Relaxed structures from a DFT study of Ga on Si's site next to Sb on Si's site in SiGe (F-43m); an ordered alloy

They can include metastable forms, forms that only their symmetry keeps from distorting, and reference structures, such as a clean host or a free molecule. Many lattices were held, and may come from another functional. Learned potentials proposed many of the starting structures, and made any amorphous part.

A supercell with the defect (1 Ga, 108 Ge, 1 Sb and 106 Si atoms), relaxed in r2SCAN:
216
Lattice="-0.0001 0 -16.6403 16.6402 0 0.0001 0 -16.6402 0" pbc="T T T"
Ge 2.776 -13.866 -16.638
Ge 8.299 -13.846 -16.635
Ge 5.546 -11.093 -16.636
Ge 11.093 -11.09 -16.638
Ge 8.319 -8.323 -16.638
Ge 0.032 -5.579 -16.621
Ge 5.543 0.001 -16.638
Ge 10.969 -16.516 -16.527
Ge 13.997 -2.904 -16.499
Si 1.387 -15.255 -15.254
Si 6.927 -15.252 -15.252
Si 4.159 -12.479 -15.252
Si 9.705 -12.474 -15.252
Si 15.257 -12.476 -15.251
Si 1.389 -9.705 -15.252
Si 6.932 -9.706 -15.252
Si 12.484 -9.703 -15.255
Si 4.159 -6.936 -15.252
Si 9.708 -6.934 -15.254
Si 6.929 -4.163 -15.251
Si 4.156 -1.39 -15.255
Si 12.494 -15.218 -15.216
Si 15.273 -6.943 -15.249
Si 1.396 -4.179 -15.249
Si 12.46 -4.178 -15.208
Si 9.672 -1.4 -15.216
Si 15.272 -1.367 -15.208
Ge 0.003 -13.867 -13.866
Ge 5.544 -13.865 -13.864
Ge 2.774 -11.093 -13.865
Ge 8.318 -11.091 -13.864
Ge 13.868 -11.09 -13.864
Ge 5.547 -8.32 -13.865
Ge 11.096 -8.322 -13.865
Ge 16.638 -8.33 -13.857
Ge 13.874 -5.568 -13.854
Ge 2.783 -5.545 -13.857
Ge 8.32 -5.55 -13.866
Ge 0.021 -2.781 -13.854
Ge 5.543 -2.774 -13.864
Ge 2.775 -0.003 -13.866
Ge 8.3 -16.636 -13.847
Ge 13.87 -16.631 -13.844
Ge 11.089 -13.847 -13.847
Ge 11.085 -2.776 -13.844
Si 4.159 -15.253 -12.48
Si 9.705 -15.252 -12.474
Si 15.257 -15.243 -12.469
Si 1.388 -12.479 -12.48
Si 6.932 -12.479 -12.48
Si 12.483 -12.469 -12.47
Si 4.159 -9.706 -12.48
Si 9.706 -9.706 -12.48
Si 15.257 -9.713 -12.473
Si 1.388 -6.935 -12.481
Si 6.932 -6.935 -12.48
Si 12.482 -6.942 -12.472
Si 4.166 -4.163 -12.473
Si 9.696 -4.163 -12.469
Si 15.255 -4.162 -12.479
Si 1.395 -1.388 -12.472
Si 6.922 -1.389 -12.47
Si 12.479 -1.385 -12.47
Ge 2.775 -13.866 -11.094
Ge 8.318 -13.865 -11.091
Ge 13.868 -13.863 -11.088
Ge 0.002 -11.096 -11.09
Ge 5.546 -11.093 -11.093
Ge 11.093 -11.09 -11.09
Ge 2.774 -8.321 -11.093
Ge 8.32 -8.321 -11.094
Ge 13.869 -8.325 -11.089
Ge 11.094 -5.55 -11.091
Ge 0.003 -5.549 -11.092
Ge 5.549 -5.549 -11.09
Ge 2.778 -2.775 -11.089
Ge 8.316 -2.774 -11.088
Ge 13.87 -2.776 -11.091
Ge 0.004 -0.001 -11.091
Ge 5.543 0.001 -11.09
Ge 11.092 0.001 -11.089
Si 1.389 -15.252 -9.708
Si 6.931 -15.252 -9.707
Si 12.48 -15.252 -9.706
Si 4.159 -12.479 -9.707
Si 9.705 -12.478 -9.707
Si 15.255 -12.478 -9.707
Si 1.387 -9.706 -9.707
Si 6.932 -9.706 -9.707
Si 12.48 -9.707 -9.707
Si 4.159 -6.934 -9.707
Si 9.705 -6.935 -9.708
Si 15.256 -6.935 -9.706
Si 1.388 -4.162 -9.706
Si 6.932 -4.162 -9.707
Si 12.481 -4.163 -9.707
Si 4.16 -1.386 -9.707
Si 9.705 -1.387 -9.706
Si 15.256 -1.388 -9.707
Ge 0.003 -13.862 -8.325
Ge 5.547 -13.866 -8.32
Ge 11.094 -13.865 -8.322
Ge 2.775 -11.092 -8.32
Ge 8.319 -11.093 -8.32
Ge 13.869 -11.094 -8.326
Ge 0.004 -8.321 -8.318
Ge 5.545 -8.321 -8.32
Ge 11.093 -8.324 -8.324
Ge 2.774 -5.55 -8.318
Ge 13.869 -5.55 -8.32
Ge 8.315 -5.549 -8.325
Ge 0.003 -2.776 -8.32
Ge 5.547 -2.775 -8.326
Ge 11.093 -2.777 -8.323
Ge 2.778 0.001 -8.324
Ge 8.318 0 -8.322
Ge 13.87 0.001 -8.323
Si 4.16 -15.252 -6.935
Si 9.704 -15.251 -6.937
Si 15.257 -15.245 -6.946
Si 1.388 -12.478 -6.934
Si 6.932 -12.479 -6.935
Si 12.477 -12.47 -6.943
Si 4.158 -9.705 -6.933
Si 9.705 -9.707 -6.935
Si 15.254 -9.713 -6.941
Si 1.384 -6.931 -6.93
Si 6.932 -6.935 -6.934
Si 12.482 -6.946 -6.944
Si 4.167 -4.16 -6.942
Si 9.698 -4.164 -6.946
Si 15.258 -4.164 -6.934
Si 1.399 -1.388 -6.944
Si 6.924 -1.384 -6.943
Si 12.485 -1.392 -6.939
Ge 0.017 -16.624 -5.579
Ge 13.873 -13.849 -5.565
Ge 13.872 -8.331 -5.556
Ge 11.078 -5.564 -5.579
Ge 2.785 -2.778 -5.556
Ge 8.303 -2.779 -5.565
Ge 11.097 -0.003 -5.557
Ge 2.776 -13.864 -5.549
Ge 8.32 -13.867 -5.548
Ge 0.004 -11.091 -5.548
Ge 5.546 -11.092 -5.548
Ge 11.094 -11.091 -5.549
Ge 2.772 -8.319 -5.545
Ge 8.317 -8.323 -5.549
Ge 5.544 -5.55 -5.548
Ge 0 -5.547 -5.538
Ge 13.87 -2.776 -5.548
Ge 5.545 0 -5.549
Si 1.394 -15.252 -4.163
Si 6.93 -15.25 -4.164
Si 12.468 -15.223 -4.191
Si 4.16 -12.478 -4.162
Si 9.703 -12.476 -4.164
Si 15.255 -12.474 -4.161
Si 1.384 -9.702 -4.158
Si 6.931 -9.706 -4.162
Si 12.479 -9.706 -4.163
Si 4.156 -6.931 -4.158
Si 9.706 -6.941 -4.163
Si 15.238 -6.942 -4.168
Si 6.928 -4.162 -4.161
Si 12.492 -4.219 -4.203
Si 1.395 -4.145 -4.169
Si 4.16 -1.386 -4.163
Si 9.677 -1.375 -4.191
Si 15.313 -1.398 -4.203
Ge 13.989 -16.533 -2.893
Ge 10.987 -2.896 -2.893
Ge 2.786 -16.63 -2.771
Ge 5.548 -13.862 -2.774
Ge 11.096 -13.857 -2.773
Ge 0.02 -13.85 -2.777
Ge 2.777 -11.089 -2.775
Ge 8.315 -11.095 -2.774
Ge 13.869 -11.089 -2.773
Ge 0.001 -8.313 -2.772
Ge 5.543 -8.324 -2.775
Ge 11.084 -8.333 -2.771
Ge 8.303 -5.567 -2.777
Ge 13.855 -5.572 -2.783
Ge 2.767 -5.548 -2.772
Ge 0.025 -2.762 -2.783
Ge 5.542 -2.776 -2.774
Ge 8.31 -0.002 -2.773
Si 4.166 -15.245 -1.388
Si 9.667 -15.214 -1.403
Si 15.29 -15.224 -1.372
Si 1.397 -12.469 -1.384
Si 6.923 -12.47 -1.389
Si 12.481 -12.471 -1.386
Si 4.167 -9.714 -1.386
Si 9.698 -9.713 -1.388
Si 15.255 -9.701 -1.387
Si 1.401 -6.948 -1.37
Si 6.922 -6.944 -1.384
Si 12.475 -6.948 -1.405
Si 4.155 -4.162 -1.387
Si 9.677 -4.197 -1.372
Ga 15.297 -4.205 -1.414
Si 1.401 -1.382 -1.405
Si 6.925 -1.387 -1.387
Sb 12.489 -1.396 -1.361
Ge 13.867 -13.86 -0.001
Ge 0.002 -11.089 0
Ge 2.787 -8.333 -0.002
Ge 13.87 -8.315 0.001
Ge 11.106 -5.556 -0.001
Ge 5.542 -5.549 0
Ge 2.768 -2.777 0.001
Ge 8.313 -2.774 -0.001
Ge 0.01 -0.013 -0.001

A supercell with the defect (108 Ge, 1 Sb and 107 Si atoms, charge +1), relaxed in r2SCAN:
216
Lattice="-0.0001 0 -16.6403 16.6402 0 0.0001 0 -16.6402 0" pbc="T T T"
Ge 13.846 -13.846 -16.634
Ge -0.002 -11.09 -16.638
Ge 11.09 -11.09 -16.638
Ge 2.776 -8.324 -16.638
Ge 8.325 -8.325 -16.638
Ge 5.569 -5.57 -16.633
Ge 8.324 -2.776 -16.638
Ge 11.09 0.002 -16.638
Ge 16.518 -16.518 -16.52
Ge 2.898 -2.898 -16.516
Si 12.473 -15.251 -15.252
Si 9.706 -12.478 -15.252
Si 15.251 -12.474 -15.252
Si 1.386 -9.707 -15.251
Si 6.935 -9.707 -15.252
Si 12.478 -9.706 -15.252
Si 4.162 -6.941 -15.251
Si 9.707 -6.935 -15.252
Si 6.94 -4.163 -15.251
Si 9.707 -1.387 -15.251
Si 1.402 -15.217 -15.217
Si 6.938 -15.25 -15.25
Si 4.163 -12.476 -15.25
Si 15.25 -6.938 -15.25
Si 1.372 -4.198 -15.216
Si 12.475 -4.164 -15.25
Si 4.198 -1.372 -15.215
Si 15.217 -1.402 -15.217
Ge 5.549 -13.866 -13.865
Ge 11.091 -13.865 -13.864
Ge 2.775 -11.091 -13.863
Ge 8.321 -11.094 -13.864
Ge 13.864 -11.091 -13.864
Ge 0 -8.323 -13.864
Ge 5.55 -8.323 -13.864
Ge 11.094 -8.321 -13.864
Ge 8.323 -5.55 -13.864
Ge 13.866 -5.549 -13.865
Ge 0.001 -2.773 -13.854
Ge 11.091 -2.775 -13.863
Ge 2.773 -0.002 -13.854
Ge 8.323 0 -13.864
Ge 13.846 -16.635 -13.846
Ge 16.635 -13.846 -13.846
Ge 2.781 -5.57 -13.844
Ge 5.569 -2.781 -13.844
Si 9.706 -15.252 -12.479
Si 15.251 -15.251 -12.474
Si 4.164 -15.25 -12.476
Si 1.389 -12.469 -12.469
Si 6.934 -12.479 -12.479
Si 12.479 -12.479 -12.479
Si 4.162 -9.707 -12.478
Si 9.707 -9.707 -12.479
Si 15.251 -9.707 -12.479
Si 1.384 -6.946 -12.468
Si 6.935 -6.935 -12.479
Si 12.479 -6.935 -12.479
Si 4.162 -4.162 -12.473
Si 9.707 -4.162 -12.478
Si 15.25 -4.164 -12.476
Si 1.387 -1.387 -12.47
Si 6.946 -1.384 -12.468
Si 12.468 -1.389 -12.469
Ge 2.775 -13.865 -11.09
Ge 8.321 -13.866 -11.093
Ge 13.864 -13.864 -11.091
Ge -0.001 -11.09 -11.089
Ge 5.55 -11.094 -11.092
Ge 11.093 -11.093 -11.092
Ge 2.776 -8.325 -11.088
Ge 8.322 -8.322 -11.091
Ge 13.866 -8.321 -11.092
Ge 0 -5.55 -11.09
Ge 5.55 -5.55 -11.091
Ge 11.094 -5.55 -11.092
Ge 2.776 -2.776 -11.089
Ge 8.325 -2.776 -11.088
Ge 13.865 -2.775 -11.09
Ge -0.001 0.001 -11.09
Ge 5.55 0 -11.09
Ge 11.09 0.001 -11.089
Si 1.386 -15.251 -9.707
Si 6.935 -15.252 -9.707
Si 12.478 -15.251 -9.707
Si 4.162 -12.478 -9.707
Si 9.706 -12.479 -9.707
Si 15.251 -12.478 -9.707
Si 1.386 -9.707 -9.707
Si 6.934 -9.707 -9.707
Si 12.479 -9.707 -9.707
Si 4.162 -6.935 -9.706
Si 9.707 -6.934 -9.707
Si 15.251 -6.935 -9.707
Si 1.386 -4.162 -9.707
Si 6.935 -4.162 -9.706
Si 12.478 -4.162 -9.707
Si 4.162 -1.387 -9.707
Si 9.707 -1.386 -9.707
Si 15.251 -1.386 -9.707
Ge 0 -13.864 -8.323
Ge 5.55 -13.865 -8.322
Ge 11.093 -13.865 -8.32
Ge 2.775 -11.09 -8.324
Ge 8.322 -11.093 -8.32
Ge 13.865 -11.093 -8.32
Ge -0.001 -8.324 -8.324
Ge 5.55 -8.321 -8.319
Ge 11.093 -8.322 -8.32
Ge 2.775 -5.55 -8.322
Ge 13.864 -5.55 -8.322
Ge 8.321 -5.55 -8.319
Ge -0.002 -2.776 -8.324
Ge 5.55 -2.775 -8.322
Ge 11.09 -2.775 -8.324
Ge 2.776 0.002 -8.324
Ge 8.324 0.001 -8.324
Ge 13.864 0 -8.323
Si 4.162 -15.251 -6.94
Si 9.706 -15.251 -6.936
Si 15.248 -15.248 -6.939
Si 1.383 -12.468 -6.945
Si 6.934 -12.479 -6.935
Si 12.478 -12.478 -6.935
Si 4.162 -9.707 -6.935
Si 9.706 -9.707 -6.935
Si 15.251 -9.706 -6.936
Si 1.389 -6.945 -6.945
Si 6.934 -6.935 -6.934
Si 12.479 -6.934 -6.935
Si 4.164 -4.164 -6.938
Si 9.706 -4.162 -6.935
Si 15.251 -4.162 -6.94
Si 1.386 -1.386 -6.944
Si 6.945 -1.389 -6.945
Si 12.468 -1.383 -6.945
Ge 5.568 -16.635 -5.567
Ge 2.779 -13.846 -5.567
Ge 16.635 -5.568 -5.567
Ge 2.773 -2.773 -5.559
Ge 13.846 -2.779 -5.567
Ge 0 0 -5.56
Ge 8.323 -13.864 -5.549
Ge 13.865 -13.865 -5.549
Ge 0 -11.09 -5.55
Ge 5.55 -11.091 -5.549
Ge 11.093 -11.093 -5.548
Ge 2.775 -8.324 -5.549
Ge 8.321 -8.321 -5.548
Ge 13.864 -8.323 -5.549
Ge 5.549 -5.549 -5.548
Ge 11.091 -5.55 -5.549
Ge 8.324 -2.775 -5.549
Ge 11.09 0 -5.55
Si 6.94 -15.251 -4.162
Si 1.369 -15.216 -4.198
Si 12.474 -15.248 -4.165
Si 4.162 -12.474 -4.162
Si 9.706 -12.478 -4.162
Si 15.248 -12.474 -4.165
Si 1.386 -9.707 -4.163
Si 6.935 -9.707 -4.162
Si 12.478 -9.706 -4.162
Si 4.164 -6.938 -4.164
Si 9.707 -6.935 -4.162
Si 15.251 -6.94 -4.162
Si 1.402 -4.197 -4.197
Si 6.938 -4.164 -4.164
Si 12.473 -4.162 -4.162
Si 4.197 -1.402 -4.197
Si 9.706 -1.386 -4.162
Si 15.216 -1.369 -4.197
Ge 2.894 -16.518 -2.896
Ge 16.518 -2.893 -2.895
Ge 0 -13.853 -2.773
Ge 11.09 -13.864 -2.774
Ge 5.568 -13.846 -2.779
Ge 2.776 -11.09 -2.775
Ge 8.324 -11.09 -2.774
Ge 13.864 -11.09 -2.774
Ge -0.002 -8.324 -2.775
Ge 5.55 -8.323 -2.773
Ge 11.09 -8.324 -2.774
Ge 2.773 -5.56 -2.772
Ge 13.846 -5.568 -2.779
Ge 8.323 -5.55 -2.773
Ge 5.56 -2.773 -2.772
Ge 11.09 -2.776 -2.775
Ge 8.324 0.002 -2.775
Ge 13.853 0 -2.773
Si 9.707 -15.251 -1.387
Si 4.197 -15.217 -1.371
Si 15.216 -15.216 -1.405
Si 1.386 -12.47 -1.387
Si 6.945 -12.469 -1.384
Si 12.468 -12.468 -1.39
Si 4.162 -9.707 -1.387
Si 9.707 -9.707 -1.387
Si 15.251 -9.707 -1.387
Si 1.387 -6.944 -1.386
Si 6.946 -6.946 -1.389
Si 12.469 -6.945 -1.384
Si 4.198 -4.198 -1.402
Si 9.707 -4.162 -1.387
Si 15.216 -4.197 -1.371
Sb 1.389 -1.389 -1.385
Si 6.944 -1.387 -1.386
Si 12.47 -1.386 -1.387
Ge 2.773 -13.855 0
Ge 8.324 -13.865 0.001
Ge 5.55 -11.092 0.001
Ge 13.865 -8.324 0.001
Ge 0.002 -5.56 0
Ge 11.091 -5.55 0.001
Ge 13.855 -2.773 0
Ge 5.56 -0.002 0
